Relaxed structures: AgSeO3

In AgSeO3, every Se atom was replaced by S or Te. Each began in the structure of AgSeO3, and the atoms and the lattice relaxed within its symmetry.

AgSeO3 (C2/m), unstable to distortion according to a learned potential, relaxed in rev-vdW-DF2 (VASP):
{"group": "C2/m", "cell": {"a": 6.603, "b": 7.586, "c": 7.18, "beta": 117.07}, "sites": [["Ag", "4e", 0.25, 0.25, 0], ["O", "4i", 0.2301, 0.5, 0.8491], ["O", "8j", 0.0176, 0.1815, 0.2961], ["Se", "4i", 0.1905, 0, 0.3595]]}

AgSeO3 (C2/m), unstable to distortion according to a learned potential, relaxed in SCAN+rVV10 (VASP):
{"group": "C2/m", "cell": {"a": 6.274, "b": 7.569, "c": 7.156, "beta": 115.27}, "sites": [["Ag", "4e", 0.25, 0.25, 0], ["O", "4i", 0.231, 0.5, 0.8545], ["O", "8j", 0.0082, 0.1789, 0.2939], ["Se", "4i", 0.1871, 0, 0.3544]]}

AgSeO3 (C2/m), unstable to distortion according to a learned potential, relaxed in LDA (SIESTA):
{"group": "C2/m", "cell": {"a": 5.948, "b": 7.46, "c": 6.994, "beta": 114.83}, "sites": [["Ag", "4e", 0.25, 0.25, 0], ["O", "4i", 0.2278, 0.5, 0.8579], ["O", "8j", 0.0005, 0.1859, 0.3066], ["Se", "4i", 0.1964, 0, 0.372]]}

AgSO3 (C2/m), relaxed in rev-vdW-DF2 (VASP):
{"group": "C2/m", "cell": {"a": 7.009, "b": 7.517, "c": 6.808, "beta": 118.34}, "sites": [["Ag", "4e", 0.25, 0.25, 0], ["O", "4i", 0.2041, 0.5, 0.7973], ["O", "8j", 0.0432, 0.1665, 0.2929], ["S", "4i", 0.1801, 0, 0.3503]]}

AgTeO3 (C2/m), unstable to distortion according to a learned potential, relaxed in rev-vdW-DF2 (VASP):
{"group": "C2/m", "cell": {"a": 6.398, "b": 7.656, "c": 7.337, "beta": 114.65}, "sites": [["Ag", "4e", 0.25, 0.25, 0], ["O", "4i", 0.2499, 0, 0.1279], ["O", "8j", 0.0179, 0.1889, 0.7025], ["Te", "4i", 0.1922, 0, 0.3684]]}

AgTeO3 (C2/m), unstable to distortion according to a learned potential, relaxed in SCAN+rVV10 (VASP):
{"group": "C2/m", "cell": {"a": 6.261, "b": 7.617, "c": 7.291, "beta": 113.73}, "sites": [["Ag", "4e", 0.25, 0.25, 0], ["O", "4i", 0.2491, 0.5, 0.8739], ["O", "8j", 0.0214, 0.187, 0.7054], ["Te", "4i", 0.191, 0, 0.3654]]}

AgSO3 (C2/m), held on the lattice of AgSeO3, relaxed in r2SCAN+D3(BJ) (VASP):
{"group": "C2/m", "cell": {"a": 6.427, "b": 7.603, "c": 7.099, "beta": 115.51}, "sites": [["Ag", "4e", 0.25, 0.25, 0], ["O", "4i", 0.1993, 0.5, 0.8127], ["O", "8j", 0.0352, 0.163, 0.2859], ["S", "4i", 0.1789, 0, 0.3329]]}

AgSO3 (C2/m), held on the lattice of AgSeO3, relaxed in rev-vdW-DF2 (VASP):
{"group": "C2/m", "cell": {"a": 6.603, "b": 7.586, "c": 7.18, "beta": 117.07}, "sites": [["Ag", "4e", 0.25, 0.25, 0], ["O", "4i", 0.2058, 0.5, 0.8139], ["O", "8j", 0.0373, 0.1651, 0.2881], ["S", "4i", 0.18, 0, 0.3357]]}

AgSO3 (C2/m), held on the lattice of AgSeO3, relaxed in SCAN+rVV10 (VASP):
{"group": "C2/m", "cell": {"a": 6.285, "b": 7.563, "c": 7.155, "beta": 115.39}, "sites": [["Ag", "4e", 0.25, 0.25, 0], ["O", "4i", 0.2011, 0.5, 0.8167], ["O", "8j", 0.0319, 0.1635, 0.2862], ["S", "4i", 0.1789, 0, 0.332]]}
